Relaxed structures: Fm-3m Ca(100) on Cmcm LaRh(001)

3 cells of Ca(100) on 2 of LaRh(001), with [011] along [100]; the film is strained by +1.0% and −2.3% in the plane and +0.7% along its normal. The learned potential PET-MAD placed the film on the substrate, for up to three pairs of terminations. DFT then relaxed up to 6 Å on each side of the interface, with the rest of the substrate held and the rest of the film rigid, and the same atoms of each slab alone.

The interface (Ca15La12Rh12), relaxed in r2SCAN+rVV10:
39
Lattice="3.966 0 0 0 11.513 0 0 0 38.4" pbc="T T F"
La 0.025 1.241 7.384
La 2.008 6.998 7.384
Rh 0.001 4.871 7.575
Rh 1.984 10.627 7.575
La 1.998 4.078 9.388
La 0.015 9.834 9.388
Rh 2.029 1.074 9.456
Rh 0.046 6.83 9.456
La 0.027 1.524 11.433
La 2.01 7.281 11.433
Rh 0.038 4.675 11.471
Rh 2.021 10.431 11.471
La 2.002 4.102 13.437
La 0.01 9.896 13.435
Rh 1.997 0.992 13.526
Rh 0.008 6.733 13.49
La 1.965 7.377 15.517
La 0.012 1.549 15.618
Rh 0.014 4.718 15.565
Rh 1.979 10.483 15.554
La 1.997 4.349 17.409
Rh 3.904 6.851 17.542
La 3.941 9.934 17.466
Rh 1.988 0.906 17.768
Ca 0.012 2.137 19.495
Ca 1.896 7.138 19.679
Ca 1.959 10.895 20.453
Ca 3.79 4.858 22.534
Ca 3.911 8.716 22.856
Ca 3.898 1.083 23.104
Ca 1.895 2.986 25.613
Ca 1.895 6.824 25.613
Ca 1.895 10.661 25.613
Ca 3.875 1.063 28.398
Ca 3.875 4.901 28.398
Ca 3.875 8.739 28.398
Ca 1.893 2.977 31.107
Ca 1.893 6.815 31.107
Ca 1.893 10.653 31.107

The strained slab of Fm-3m Ca(100) alone (Ca15), relaxed in r2SCAN+rVV10:
15
Lattice="3.966 0 0 0 11.513 0 0 0 24" pbc="T T F"
Ca 1.787 2.996 6.51
Ca 1.837 6.832 6.512
Ca 1.964 10.671 6.509
Ca 3.85 1.08 9.222
Ca 3.8 4.921 9.224
Ca 3.877 8.756 9.223
Ca 1.863 3.002 11.997
Ca 1.863 6.839 11.997
Ca 1.863 10.677 11.997
Ca 3.843 1.079 14.781
Ca 3.843 4.917 14.781
Ca 3.843 8.754 14.781
Ca 1.861 2.993 17.491
Ca 1.861 6.831 17.491
Ca 1.861 10.668 17.491
